Relaxed point defects in Cd2ZnTe3 (Cc)

Each is one defect in a periodic cell, named by the atoms that it adds and removes. Nearby atoms may have rearranged, and its site needn't be the most stable one. Unless it was free, the lattice is the bulk crystal's, which may come from another functional.

Bi in place of one Cd atom (BiCd31Te48Zn16, atomic moments summing to 0.6 μB), relaxed in r2SCAN+rVV10:
96
Lattice="5.1173 0 -14.6745 -15.5812 0 -0.0186 -7.7906 13.5416 -0.0093" pbc="T T T"
Cd -2.67 1.173 -14.678
Cd -14.378 7.885 -14.685
Cd -6.594 7.941 -14.675
Cd -10.54 10.145 -14.676
Cd -6.416 3.297 -14.644
Bi -10.87 1.813 -14.424
Te -10.474 5.752 -12.054
Te -14.346 12.506 -12.052
Te -6.594 12.527 -12.053
Te -2.682 5.764 -12.036
Te -2.548 1.138 -11.864
Te 1.198 3.241 -11.867
Te -14.239 7.906 -11.872
Te -6.444 7.905 -11.863
Te -10.489 10.007 -11.873
Te -2.696 9.984 -11.893
Te -6.596 3.243 -11.848
Te -10.292 1.082 -11.565
Zn -7.725 1.038 -10.955
Zn -0.055 1.081 -11.02
Cd -3.915 3.448 -11.01
Cd -11.724 3.454 -10.975
Cd -7.854 5.63 -10.998
Cd -0.055 5.616 -10.997
Zn -11.742 7.845 -11.039
Zn -3.949 7.842 -11.022
Cd -15.62 10.213 -11.016
Cd -7.817 10.209 -11.015
Cd -3.999 12.287 -10.975
Cd -11.728 12.381 -11.016
Te -0.067 1.002 -8.368
Te -11.752 7.79 -8.387
Te -3.979 7.789 -8.365
Te -7.837 1.005 -8.319
Te -11.792 3.536 -8.169
Te -3.97 3.534 -8.206
Te -15.518 5.635 -8.205
Te -7.726 5.626 -8.19
Te -15.677 10.288 -8.212
Te -7.877 10.273 -8.211
Te -19.42 12.375 -8.186
Te -11.597 12.392 -8.207
Cd -13.023 1.135 -7.352
Cd -5.197 1.146 -7.37
Zn -13.021 5.717 -7.367
Zn -5.227 5.694 -7.362
Cd -16.936 7.916 -7.353
Cd -13.003 10.101 -7.364
Zn -9.1 12.44 -7.367
Zn -16.915 12.452 -7.364
Cd -9.114 3.323 -7.339
Cd -1.3 3.32 -7.334
Cd -9.135 7.911 -7.33
Cd -5.227 10.084 -7.294
Te -13.046 5.791 -4.726
Te -5.25 5.766 -4.708
Te -16.95 12.525 -4.711
Te -9.115 12.511 -4.72
Te -5.164 1.145 -4.571
Te -13.059 10.029 -4.556
Te -12.905 1.097 -4.538
Te -1.397 3.237 -4.526
Te -9.176 3.252 -4.53
Te -16.806 7.922 -4.541
Te -9.014 7.911 -4.524
Te -5.306 10.035 -4.495
Zn -2.657 1.035 -3.806
Cd -14.275 3.421 -3.796
Zn -10.408 1.082 -3.694
Cd -6.501 3.456 -3.672
Cd -10.428 5.628 -3.672
Cd -2.629 5.635 -3.664
Zn -6.513 7.846 -3.676
Zn -14.307 7.868 -3.7
Cd -18.207 10.213 -3.682
Cd -10.394 10.221 -3.677
Cd -14.322 12.394 -3.69
Cd -6.532 12.398 -3.528
Te -2.934 0.954 -1.173
Te -10.411 0.971 -1.042
Te -14.124 3.791 -0.995
Te -6.538 7.801 -1.03
Te -14.335 7.889 -1.047
Te -6.595 3.569 -0.867
Te -18.055 5.613 -0.866
Te -10.295 5.666 -0.858
Te -18.311 10.294 -0.874
Te -10.419 10.28 -0.868
Te -14.238 12.401 -0.877
Te -22.066 12.577 -0.766
Cd -3.926 3.333 -0.01
Zn -7.816 5.742 -0.018
Zn -15.547 5.79 -0.038
Cd -7.71 10.175 -0.039
Zn -11.755 12.368 -0.025
Zn -19.56 12.463 -0.046

Co in place of one Cd atom (Cd15CoTe24Zn8, charge +1, atomic moments summing to 2 μB), relaxed in r2SCAN+rVV10:
48
Lattice="-6.454 6.7708 7.3326 -6.454 -6.7708 7.3326 9.1272 6.7708 7.3512" pbc="T T T"
Te 0.007 1.317 2.895
Cd -1.248 -1.125 3.641
Te -1.346 3.531 6.282
Te -5.236 -3.265 6.444
Te -5.204 0.976 6.371
Te -1.137 -1.151 6.476
Te -5.088 5.649 6.531
Te 2.723 5.639 6.458
Cd -2.521 1.157 7.282
Cd 1.326 3.334 7.257
Zn -2.553 5.687 7.278
Zn 5.223 5.696 7.327
Cd -6.482 -5.604 7.388
Zn -6.465 -1.133 7.369
Cd -6.433 3.315 7.352
Te 5.211 5.745 9.996
Te -2.595 5.773 9.956
Te -2.599 -3.516 10.125
Te -6.602 -1.203 10.06
Te -2.448 1.112 10.113
Te 1.23 3.264 10.09
Te -6.468 3.231 10.17
Te 1.513 7.947 10.169
Co -7.757 -3.345 11.029
Cd -3.896 -1.159 10.957
Zn -7.712 1.038 10.984
Zn 0.06 1.066 10.985
Cd -3.769 3.433 11.008
Cd 3.913 3.435 10.966
Cd 0.064 5.674 10.988
Zn -3.883 7.877 10.955
Zn 4.02 7.847 11.056
Te -7.745 1.02 13.648
Te -3.867 7.78 13.626
Te 0.026 1.019 13.658
Te -3.827 3.523 13.842
Te 0.173 5.644 13.823
Te 0.01 10.298 13.826
Cd -9.007 3.337 14.637
Cd -5.103 1.156 14.674
Cd -1.152 3.342 14.739
Zn -5.09 5.684 14.669
Cd -1.233 7.924 14.678
Te -5.095 5.755 17.335
Te -1.106 7.917 17.503
Te -1.09 3.245 17.59
Cd -6.375 3.453 18.34
Cd -2.45 5.609 18.38

Co in place of one Cd atom (Cd15CoTe24Zn8, charge +3, atomic moments summing to 2 μB), loosely relaxed in r2SCAN+rVV10:
48
Lattice="-6.454 6.7708 7.3326 -6.454 -6.7708 7.3326 9.1272 6.7708 7.3512" pbc="T T T"
Te 0.113 1.135 2.571
Cd -1.245 -1.151 3.581
Te -5.174 0.976 6.341
Te -1.173 -1.157 6.418
Te -1.35 3.546 6.426
Te 2.804 5.678 6.503
Te -5.353 -3.454 6.575
Te -5.189 5.812 6.582
Cd -2.502 1.144 7.332
Cd -6.418 3.324 7.291
Cd 1.357 3.396 7.3
Zn -2.579 5.722 7.318
Zn 5.319 5.683 7.382
Te -6.448 -1.012 9.983
Te -2.582 5.748 9.979
Te -2.606 -3.515 10.119
Te -6.473 3.233 10.125
Te 1.294 3.27 10.14
Te 5.194 5.735 10.055
Te -2.381 1.136 10.173
Te 1.449 7.906 10.18
Cd -7.698 -3.335 10.921
Zn -3.834 7.851 10.942
Cd -3.8 -1.131 10.997
Zn -7.728 1.071 10.961
Zn 0.123 1.09 11.028
Cd -3.79 3.417 10.995
Cd 0.054 5.626 11.03
Zn 3.952 7.84 11.029
Cd 3.952 3.403 11.053
Te -7.756 1.015 13.63
Te -3.929 7.8 13.614
Te 0.252 1.008 13.755
Te -3.836 3.502 13.829
Te 0.007 10.266 13.833
Te 0.162 5.638 13.859
Cd -9.024 3.324 14.623
Zn -5.112 5.667 14.62
Cd -5.114 1.148 14.68
Co 2.666 1.132 14.69
Cd -1.143 3.308 14.719
Zn 2.681 5.649 14.665
Cd -1.292 7.906 14.673
Te -5.153 5.754 17.31
Te -1.114 7.899 17.514
Te -1.296 3.263 17.555
Cd -6.38 3.44 18.336
Cd -2.543 5.648 18.382

Co in place of one Cd atom (Cd15CoTe24Zn8, charge -1, atomic moments summing to 1.9 μB), relaxed in r2SCAN+rVV10:
48
Lattice="-6.454 6.7708 7.3326 -6.454 -6.7708 7.3326 9.1272 6.7708 7.3512" pbc="T T T"
Te 0.013 1.269 2.898
Cd -1.234 -1.134 3.629
Te -1.336 3.53 6.206
Te -5.189 0.982 6.343
Te -5.24 -3.246 6.464
Te -1.164 -1.139 6.477
Te 2.727 5.623 6.473
Te -5.073 5.653 6.495
Cd -2.503 1.226 7.282
Cd -6.417 3.322 7.33
Cd 1.243 3.337 7.264
Zn -2.533 5.612 7.276
Zn 5.225 5.7 7.339
Cd -6.466 -5.616 7.416
Zn -6.476 -1.089 7.399
Te -2.592 5.77 9.959
Te 5.214 5.756 10.002
Te -2.62 -3.523 10.143
Te -6.592 -1.138 10.052
Te -2.444 1.117 10.123
Te 1.25 3.253 10.102
Te -6.47 3.227 10.151
Te 1.499 7.932 10.165
Co -7.643 -3.329 10.938
Cd -3.923 -1.145 10.967
Zn -7.718 1.051 10.989
Zn 0.054 1.068 11.006
Cd -3.782 3.437 11.013
Cd 3.927 3.445 10.988
Cd 0.052 5.65 11
Zn -3.92 7.852 10.972
Zn 4.03 7.914 11.017
Te -3.865 7.79 13.648
Te -7.757 1.003 13.659
Te 0.034 1.026 13.668
Te -3.846 3.529 13.842
Te 0.163 5.623 13.824
Te 0.017 10.296 13.823
Cd -5.113 1.146 14.67
Cd -9.007 3.332 14.654
Zn -5.121 5.694 14.665
Cd -1.229 7.914 14.684
Cd -1.188 3.33 14.81
Te -5.106 5.752 17.334
Te -1.115 7.91 17.509
Te -1.019 3.245 17.598
Cd -6.394 3.445 18.33
Cd -2.439 5.544 18.334

Co in place of one Cd atom (Cd15CoTe24Zn8, charge -2, atomic moments summing to 1.2 μB), loosely relaxed in r2SCAN+rVV10:
48
Lattice="-6.454 6.7708 7.3326 -6.454 -6.7708 7.3326 9.1272 6.7708 7.3512" pbc="T T T"
Te 0.027 1.395 2.937
Cd -1.171 -1.066 3.576
Te -1.316 3.53 6.133
Te -5.187 0.973 6.349
Te -1.176 -1.13 6.449
Te -5.225 -3.248 6.467
Te -5.067 5.65 6.496
Te 2.749 5.627 6.459
Cd -2.488 1.259 7.267
Cd -6.402 3.318 7.347
Cd 1.233 3.346 7.256
Zn -2.513 5.577 7.264
Zn 5.236 5.707 7.356
Cd -6.435 -5.62 7.472
Zn -6.448 -1.095 7.464
Te -2.572 5.747 9.95
Te 5.229 5.785 10.015
Te -2.627 -3.508 10.147
Te -6.605 -1.275 10.102
Te -2.419 1.154 10.116
Te 1.285 3.256 10.108
Te -6.493 3.203 10.165
Te 1.462 7.922 10.163
Co -7.768 -3.358 10.892
Cd -3.932 -1.102 10.932
Zn -3.912 7.835 10.939
Zn -7.693 0.959 10.958
Zn 0.059 1.096 11.031
Cd -3.807 3.44 11.004
Cd 3.973 3.454 10.991
Cd 0.049 5.629 11.023
Zn 3.991 7.929 11.01
Te -7.758 0.989 13.647
Te -3.861 7.788 13.64
Te 0.055 1.034 13.69
Te -3.86 3.529 13.841
Te 0.181 5.619 13.844
Te 0.024 10.293 13.83
Cd -5.119 1.133 14.665
Cd -8.988 3.328 14.657
Zn -5.145 5.702 14.656
Cd -1.232 7.904 14.693
Cd -1.201 3.333 14.816
Te -5.155 5.766 17.328
Te -1.11 7.892 17.515
Te -1.051 3.258 17.606
Cd -6.412 3.445 18.331
Cd -2.492 5.547 18.326

Co in place of one Cd atom (Cd15CoTe24Zn8, atomic moments summing to 2.7 μB), relaxed in r2SCAN+rVV10:
48
Lattice="-6.454 6.7708 7.3326 -6.454 -6.7708 7.3326 9.1272 6.7708 7.3512" pbc="T T T"
Te 0.015 1.313 2.885
Cd -1.246 -1.118 3.641
Te -1.329 3.538 6.295
Te -5.222 -3.253 6.445
Te -5.198 0.979 6.366
Te -1.137 -1.144 6.472
Te -5.087 5.646 6.518
Te 2.734 5.639 6.457
Cd -2.521 1.169 7.284
Cd -6.435 3.316 7.349
Cd 1.326 3.337 7.274
Zn -2.563 5.674 7.293
Zn 5.228 5.698 7.329
Cd -6.474 -5.597 7.383
Zn -6.469 -1.124 7.376
Te -2.598 5.774 9.963
Te 5.219 5.752 9.994
Te -2.593 -3.521 10.124
Te -6.589 -1.193 10.054
Te -2.449 1.119 10.112
Te 1.245 3.255 10.101
Te -6.48 3.229 10.163
Te 1.505 7.934 10.163
Co -7.76 -3.341 11.03
Cd -3.89 -1.16 10.96
Zn -7.721 1.03 10.991
Zn 0.051 1.068 10.997
Cd -3.79 3.435 11.004
Cd 3.927 3.439 10.974
Cd 0.054 5.658 10.991
Zn -3.893 7.876 10.965
Zn 4.006 7.851 11.052
Te -3.857 7.782 13.631
Te -7.745 1.008 13.653
Te 0.033 1.022 13.66
Te -3.839 3.527 13.831
Te 0.176 5.635 13.816
Te 0.018 10.299 13.82
Cd -8.997 3.335 14.64
Cd -5.104 1.152 14.672
Cd -1.174 3.34 14.74
Zn -5.095 5.691 14.669
Cd -1.223 7.921 14.675
Te -5.101 5.757 17.333
Te -1.105 7.912 17.499
Te -1.102 3.239 17.576
Cd -6.376 3.448 18.337
Cd -2.459 5.6 18.369

Co in place of one Cd atom (Cd15CoTe24Zn8, charge +2, atomic moments summing to 2.6 μB), relaxed in r2SCAN+rVV10:
48
Lattice="-6.454 6.7708 7.3326 -6.454 -6.7708 7.3326 9.1272 6.7708 7.3512" pbc="T T T"
Te 0.012 1.308 2.901
Cd -1.253 -1.12 3.637
Te -1.352 3.525 6.273
Te -5.211 0.982 6.373
Te -5.235 -3.26 6.463
Te -1.137 -1.147 6.48
Te 2.726 5.632 6.467
Te -5.093 5.652 6.539
Cd -2.525 1.158 7.276
Cd -6.437 3.319 7.343
Cd 1.318 3.334 7.266
Zn -2.551 5.683 7.265
Zn 5.233 5.703 7.321
Cd -6.487 -5.602 7.386
Zn -6.465 -1.124 7.364
Te -2.601 5.767 9.947
Te 5.207 5.745 9.997
Te -2.598 -3.519 10.132
Te -6.598 -1.201 10.066
Te -2.448 1.112 10.111
Te 1.239 3.265 10.098
Te -6.482 3.234 10.172
Te 1.513 7.939 10.177
Co -7.738 -3.351 11.014
Cd -3.888 -1.156 10.959
Zn -7.715 1.035 10.973
Zn 0.067 1.072 10.978
Cd -3.777 3.429 10.998
Cd 3.921 3.439 10.984
Cd 0.058 5.664 10.984
Zn -3.868 7.869 10.96
Zn 4.023 7.851 11.052
Te -7.75 1.02 13.648
Te -3.864 7.786 13.631
Te 0.021 1.027 13.655
Te -3.841 3.522 13.837
Te 0.171 5.641 13.827
Te 0.004 10.295 13.829
Cd -8.998 3.34 14.635
Cd -5.101 1.149 14.668
Cd -1.164 3.344 14.744
Zn -5.084 5.688 14.658
Cd -1.229 7.918 14.681
Te -5.095 5.754 17.336
Te -1.11 7.918 17.513
Te -1.084 3.25 17.598
Cd -6.367 3.449 18.33
Cd -2.449 5.608 18.382

Fe in place of one Zn atom (Cd16FeTe24Zn7, atomic moments summing to 3.6 μB), relaxed in r2SCAN+rVV10:
48
Lattice="-6.454 6.7708 7.3326 -6.454 -6.7708 7.3326 9.1272 6.7708 7.3512" pbc="T T T"
Te 0.113 1.141 2.816
Cd -1.278 -1.149 3.665
Te -5.188 1.013 6.311
Te -5.212 -3.241 6.47
Te -1.147 -1.141 6.485
Te -1.315 3.552 6.471
Te -5.057 5.628 6.493
Te 2.737 5.631 6.48
Cd -2.543 1.15 7.324
Cd -6.444 3.328 7.323
Cd 1.356 3.329 7.33
Zn 5.229 5.695 7.342
Fe -2.573 5.693 7.355
Te -6.483 -1.015 9.975
Te -2.593 5.763 10
Te 5.211 5.757 9.996
Te -2.607 -3.525 10.14
Te -2.438 1.136 10.147
Te -6.498 3.248 10.14
Te 1.283 3.241 10.147
Te 1.448 7.912 10.155
Cd -7.724 -3.332 10.99
Cd -3.846 -1.147 10.991
Zn -7.73 1.079 10.993
Zn 0.055 1.069 11.006
Cd -3.823 3.437 11
Cd 3.955 3.446 11.006
Cd 0.058 5.621 11.004
Zn 3.943 7.838 11.008
Zn -3.848 7.852 11.009
Te -7.744 0.982 13.643
Te 0.04 1.006 13.661
Te -3.85 7.782 13.662
Te -3.873 3.527 13.812
Te 0.173 5.631 13.823
Te 0.013 10.304 13.816
Cd -5.109 1.15 14.664
Cd 2.677 1.149 14.675
Cd -8.984 3.324 14.656
Cd -1.199 3.325 14.677
Zn -5.1 5.693 14.671
Zn 2.674 5.697 14.666
Cd -1.211 7.923 14.678
Te -5.129 5.757 17.331
Te -1.274 3.239 17.489
Te -1.104 7.918 17.498
Cd -6.389 3.445 18.335
Cd -2.491 5.625 18.343

Fe in place of one Zn atom (Cd16FeTe24Zn7, charge +2, atomic moments summing to 3.6 μB), relaxed in r2SCAN+rVV10:
48
Lattice="-6.454 6.7708 7.3326 -6.454 -6.7708 7.3326 9.1272 6.7708 7.3512" pbc="T T T"
Te 0.101 1.137 2.836
Cd -1.296 -1.153 3.666
Te -5.195 1.006 6.308
Te -5.217 -3.239 6.465
Te -1.132 -1.143 6.484
Te -1.347 3.563 6.492
Te -5.033 5.628 6.511
Te 2.739 5.636 6.47
Cd -6.453 -5.59 7.349
Cd -2.56 1.109 7.336
Cd -6.441 3.293 7.346
Cd 1.39 3.339 7.332
Zn 5.245 5.7 7.34
Fe -2.57 5.683 7.354
Te -6.489 -1.018 9.976
Te -2.591 5.766 9.977
Te 5.201 5.76 9.992
Te -2.6 -3.511 10.141
Te 1.275 3.239 10.141
Te -2.423 1.136 10.151
Te -6.507 3.248 10.163
Te 1.439 7.915 10.161
Cd -7.732 -3.327 10.961
Cd -3.845 -1.136 10.98
Zn -7.747 1.065 10.953
Zn 0.075 1.063 11.007
Cd -3.821 3.408 10.997
Cd 3.953 3.457 10.996
Cd 0.09 5.617 11.016
Zn 3.942 7.833 11.001
Zn -3.853 7.893 10.991
Te -3.853 7.786 13.646
Te -7.778 0.965 13.657
Te 0.053 1.004 13.662
Te -3.875 3.519 13.81
Te 0.15 5.63 13.835
Te 0.025 10.313 13.821
Cd -5.092 1.14 14.677
Cd -1.19 3.313 14.68
Cd -8.992 3.354 14.663
Zn -5.083 5.692 14.665
Zn 2.661 5.692 14.655
Cd -1.206 7.938 14.671
Te -5.125 5.755 17.33
Te -1.282 3.235 17.5
Te -1.119 7.924 17.501
Cd -6.376 3.45 18.337
Cd -2.483 5.625 18.315

Fe in place of one Zn atom (Cd16FeTe24Zn7, charge +4, atomic moments summing to 3.7 μB), relaxed in r2SCAN+rVV10:
48
Lattice="-6.454 6.7708 7.3326 -6.454 -6.7708 7.3326 9.1272 6.7708 7.3512" pbc="T T T"
Te 0.099 1.131 2.84
Cd -1.311 -1.151 3.652
Te -5.199 1.004 6.317
Te -5.217 -3.24 6.482
Te -1.13 -1.135 6.483
Te -1.347 3.564 6.501
Te -5.023 5.634 6.509
Te 2.725 5.637 6.48
Cd -6.458 -5.589 7.349
Cd -2.566 1.107 7.331
Cd -6.433 3.295 7.346
Cd 1.392 3.332 7.342
Zn 5.235 5.697 7.322
Fe -2.572 5.68 7.36
Te -6.484 -1.015 9.992
Te -2.592 5.769 9.972
Te 5.187 5.756 9.994
Te -2.594 -3.5 10.143
Te -2.414 1.128 10.157
Te 1.283 3.24 10.154
Te -6.506 3.256 10.17
Te 1.439 7.906 10.17
Cd -7.731 -3.326 10.966
Cd -3.842 -1.134 10.981
Zn -7.744 1.07 10.953
Zn 0.092 1.059 10.998
Cd -3.812 3.399 10.984
Cd 3.961 3.451 11.006
Cd 0.085 5.611 11.027
Zn 3.942 7.835 11.001
Zn -3.852 7.911 10.98
Te -3.857 7.79 13.637
Te -7.784 0.965 13.668
Te 0.047 0.999 13.664
Te -3.88 3.51 13.8
Te 0.147 5.63 13.849
Te 0.026 10.315 13.826
Zn -5.068 5.69 14.646
Cd -5.103 1.145 14.683
Cd -1.196 3.308 14.674
Cd -8.984 3.366 14.653
Zn 2.655 5.692 14.666
Cd -1.214 7.942 14.657
Te -5.128 5.751 17.315
Te -1.282 3.231 17.499
Te -1.114 7.925 17.493
Cd -6.362 3.451 18.329
Cd -2.482 5.624 18.299

Fe in place of one Zn atom (Cd16FeTe24Zn7, charge -2, atomic moments summing to 2.2 μB), relaxed in r2SCAN+rVV10:
48
Lattice="-6.454 6.7708 7.3326 -6.454 -6.7708 7.3326 9.1272 6.7708 7.3512" pbc="T T T"
Te 0.125 1.138 2.795
Cd -1.258 -1.154 3.657
Te -5.199 1.021 6.323
Te -5.22 -3.252 6.478
Te -1.146 -1.137 6.479
Te -1.326 3.565 6.485
Te -4.947 5.638 6.516
Te 2.706 5.624 6.5
Zn -6.436 -1.079 7.338
Cd -2.53 1.172 7.304
Cd 1.318 3.295 7.322
Fe -2.5 5.689 7.308
Zn 5.199 5.696 7.333
Te -2.577 5.771 9.889
Te -6.481 -1.017 9.994
Te 5.214 5.757 9.998
Te -2.616 -3.54 10.141
Te -2.466 1.155 10.148
Te -6.485 3.241 10.116
Te 1.286 3.258 10.155
Te 1.456 7.898 10.161
Cd -7.713 -3.357 11.026
Cd -3.834 -1.153 11.004
Zn -7.724 1.096 11.026
Zn 0.028 1.09 10.993
Cd 3.963 3.436 11.013
Cd -3.801 3.515 10.994
Cd -0.02 5.629 11.009
Zn -3.823 7.789 10.999
Zn 3.953 7.848 11.021
Te -7.764 0.967 13.653
Te 0.02 1.009 13.654
Te -3.839 7.769 13.662
Te -3.87 3.528 13.818
Te 0.187 5.631 13.832
Te 0.001 10.305 13.818
Cd 2.683 1.088 14.636
Cd -8.967 3.307 14.635
Cd 2.704 10.173 14.633
Cd -5.158 1.164 14.657
Cd -1.199 3.335 14.69
Zn -5.104 5.691 14.675
Cd -1.212 7.915 14.695
Te -5.153 5.763 17.337
Te -1.277 3.255 17.497
Te -1.107 7.9 17.505
Cd -6.397 3.429 18.329
Cd -2.535 5.626 18.422

Fe in place of one Zn atom (Cd16FeTe24Zn7, charge -1, atomic moments summing to 2.8 μB), relaxed in r2SCAN+rVV10:
48
Lattice="-6.454 6.7708 7.3326 -6.454 -6.7708 7.3326 9.1272 6.7708 7.3512" pbc="T T T"
Te 0.125 1.14 2.807
Cd -1.26 -1.152 3.656
Te -5.188 1.016 6.319
Te -5.214 -3.251 6.476
Te -1.153 -1.146 6.479
Te -1.343 3.563 6.488
Te -5.017 5.631 6.488
Te 2.725 5.628 6.491
Zn -6.432 -1.078 7.336
Cd -2.518 1.173 7.303
Cd 1.309 3.322 7.315
Fe -2.565 5.691 7.346
Zn 5.219 5.694 7.333
Te -6.478 -1.011 9.992
Te -2.581 5.775 9.96
Te 5.215 5.754 9.995
Te -2.609 -3.533 10.138
Te -2.453 1.146 10.143
Te -6.489 3.243 10.126
Te 1.287 3.254 10.147
Te 1.457 7.902 10.149
Cd -7.708 -3.344 11.033
Cd -3.832 -1.151 10.998
Zn -7.725 1.093 11.03
Zn 0.041 1.083 10.992
Cd 3.96 3.435 11.01
Cd -3.805 3.486 10.992
Cd 0.013 5.629 11.009
Zn -3.827 7.819 11.016
Zn 3.952 7.847 11.012
Te -7.772 0.969 13.658
Te 0.031 1.011 13.654
Te -3.849 7.787 13.672
Te -3.873 3.527 13.814
Te 0.192 5.63 13.832
Te 0.006 10.296 13.814
Cd -5.153 1.155 14.643
Cd -8.97 3.299 14.64
Cd 2.685 1.107 14.655
Cd -1.2 3.333 14.681
Zn -5.108 5.694 14.663
Cd -1.211 7.913 14.688
Cd 2.697 10.142 14.653
Te -5.146 5.759 17.323
Te -1.264 3.249 17.491
Te -1.103 7.904 17.502
Cd -6.389 3.432 18.326
Cd -2.519 5.621 18.383

Fe in place of one Zn atom (Cd16FeTe24Zn7, charge +1, atomic moments summing to 4.3 μB), relaxed in r2SCAN+rVV10:
48
Lattice="-6.454 6.7708 7.3326 -6.454 -6.7708 7.3326 9.1272 6.7708 7.3512" pbc="T T T"
Te 0.102 1.137 2.83
Cd -1.298 -1.153 3.669
Te -5.189 1.009 6.307
Te -5.213 -3.237 6.462
Te -1.136 -1.141 6.482
Te -1.34 3.569 6.487
Te -5.033 5.628 6.506
Te 2.74 5.634 6.464
Cd -6.458 -5.59 7.346
Cd -2.56 1.12 7.336
Cd -6.449 3.295 7.344
Cd 1.387 3.337 7.338
Zn 5.235 5.698 7.346
Fe -2.569 5.687 7.354
Te -6.482 -1.013 9.976
Te -2.586 5.764 9.981
Te 5.205 5.759 9.994
Te -2.596 -3.522 10.14
Te -2.426 1.136 10.147
Te 1.28 3.237 10.141
Te -6.505 3.246 10.158
Te 1.444 7.916 10.155
Cd -7.733 -3.322 10.962
Cd -3.842 -1.145 10.977
Zn -7.752 1.067 10.963
Zn 0.064 1.065 11.009
Cd -3.828 3.41 11.001
Cd 3.951 3.456 10.999
Cd 0.088 5.618 11.01
Zn 3.939 7.833 11.004
Zn -3.86 7.883 10.997
Te -3.85 7.781 13.648
Te -7.765 0.966 13.657
Te 0.05 1.001 13.663
Te -3.87 3.525 13.809
Te 0.16 5.631 13.825
Te 0.024 10.314 13.816
Cd -5.085 1.143 14.676
Cd -1.191 3.317 14.68
Cd -8.997 3.35 14.667
Zn -5.093 5.692 14.673
Zn 2.664 5.695 14.661
Cd -1.205 7.934 14.673
Te -5.124 5.757 17.332
Te -1.277 3.234 17.497
Te -1.117 7.922 17.499
Cd -6.38 3.449 18.337
Cd -2.488 5.623 18.32

Fe in place of one Zn atom (Cd16FeTe24Zn7, charge +3, atomic moments summing to 4.3 μB), relaxed in r2SCAN+rVV10:
48
Lattice="-6.454 6.7708 7.3326 -6.454 -6.7708 7.3326 9.1272 6.7708 7.3512" pbc="T T T"
Te 0.094 1.137 2.844
Cd -1.306 -1.149 3.655
Te -5.198 1.007 6.311
Te -5.217 -3.242 6.482
Te -1.134 -1.139 6.489
Te -1.338 3.557 6.491
Te -5.03 5.63 6.518
Te 2.732 5.636 6.481
Cd -2.563 1.114 7.328
Cd -6.438 3.298 7.342
Cd 1.392 3.334 7.342
Zn 5.24 5.697 7.32
Cd -6.46 -5.595 7.35
Fe -2.563 5.683 7.353
Te -6.484 -1.017 9.979
Te -2.594 5.766 9.974
Te 5.19 5.753 9.994
Te -2.601 -3.506 10.145
Te -2.417 1.131 10.157
Te 1.282 3.245 10.155
Te -6.51 3.254 10.168
Te 1.439 7.908 10.171
Zn -7.74 1.066 10.948
Cd -7.734 -3.321 10.962
Cd -3.842 -1.134 10.98
Zn 0.09 1.061 10.997
Cd -3.817 3.404 10.985
Cd 3.959 3.446 11.005
Cd 0.08 5.617 11.028
Zn 3.945 7.838 10.995
Zn -3.854 7.893 10.98
Te -3.857 7.791 13.639
Te -7.768 0.971 13.652
Te 0.044 1.007 13.665
Te -3.88 3.515 13.803
Te 0.151 5.629 13.847
Te 0.021 10.307 13.827
Cd -5.094 1.146 14.684
Cd -1.197 3.318 14.679
Cd -8.985 3.353 14.651
Zn -5.074 5.693 14.651
Zn 2.662 5.694 14.656
Cd -1.213 7.93 14.67
Te -5.128 5.75 17.321
Te -1.286 3.237 17.5
Te -1.116 7.924 17.501
Cd -6.368 3.448 18.329
Cd -2.483 5.627 18.318

Cr in place of one Zn atom (Cd16CrTe24Zn7, charge +4, atomic moments summing to 2 μB), relaxed in r2SCAN+rVV10:
48
Lattice="-6.454 6.7708 7.3326 -6.454 -6.7708 7.3326 9.1272 6.7708 7.3512" pbc="T T T"
Te 0.091 1.137 2.854
Cd -1.321 -1.147 3.645
Te -5.189 1.004 6.315
Te -5.206 -3.239 6.491
Te -1.132 -1.141 6.477
Te -1.327 3.574 6.485
Te -5.044 5.631 6.493
Te 2.74 5.636 6.465
Cd -2.562 1.105 7.334
Zn 5.235 5.698 7.319
Cd -6.47 -5.57 7.363
Cd -6.445 3.272 7.356
Cd 1.418 3.338 7.354
Cr -2.591 5.68 7.385
Te -6.48 -1.019 9.98
Te -2.583 5.77 10.016
Te 5.184 5.754 9.995
Te -2.593 -3.503 10.153
Te -2.41 1.133 10.157
Te 1.289 3.246 10.156
Te -6.515 3.257 10.18
Te 1.441 7.901 10.171
Cd -7.755 -3.313 10.936
Zn -7.751 1.058 10.917
Cd -3.842 -1.13 10.964
Zn 0.097 1.063 10.99
Cd -3.826 3.385 10.982
Cd 3.96 3.45 11.015
Zn 3.942 7.837 10.999
Zn -3.865 7.924 10.988
Cd 0.105 5.612 11.059
Te -7.764 0.947 13.645
Te -3.859 7.791 13.635
Te 0.049 0.999 13.663
Te -3.883 3.513 13.793
Te 0.026 10.317 13.829
Te 0.154 5.625 13.869
Zn -5.074 5.689 14.645
Cd -5.073 1.141 14.692
Cd -1.2 3.311 14.674
Cd -8.978 3.358 14.661
Zn 2.666 5.694 14.667
Cd -1.214 7.934 14.656
Te -5.141 5.749 17.308
Te -1.3 3.236 17.498
Te -1.119 7.932 17.494
Cd -6.358 3.442 18.326
Cd -2.496 5.633 18.269
